Relaxed crystal structures

Tb2Ge2O7 (Fd-3m), relaxed in r2SCAN:
{"group": "Fd-3m", "origin": 2, "cell": {"a": 9.945}, "sites": [["Tb", "16c", 0, 0, 0], ["Ge", "16d", 0.5, 0.5, 0.5], ["O", "8a", 0.125, 0.125, 0.125], ["O", "48f", 0.4239, 0.125, 0.125]]}
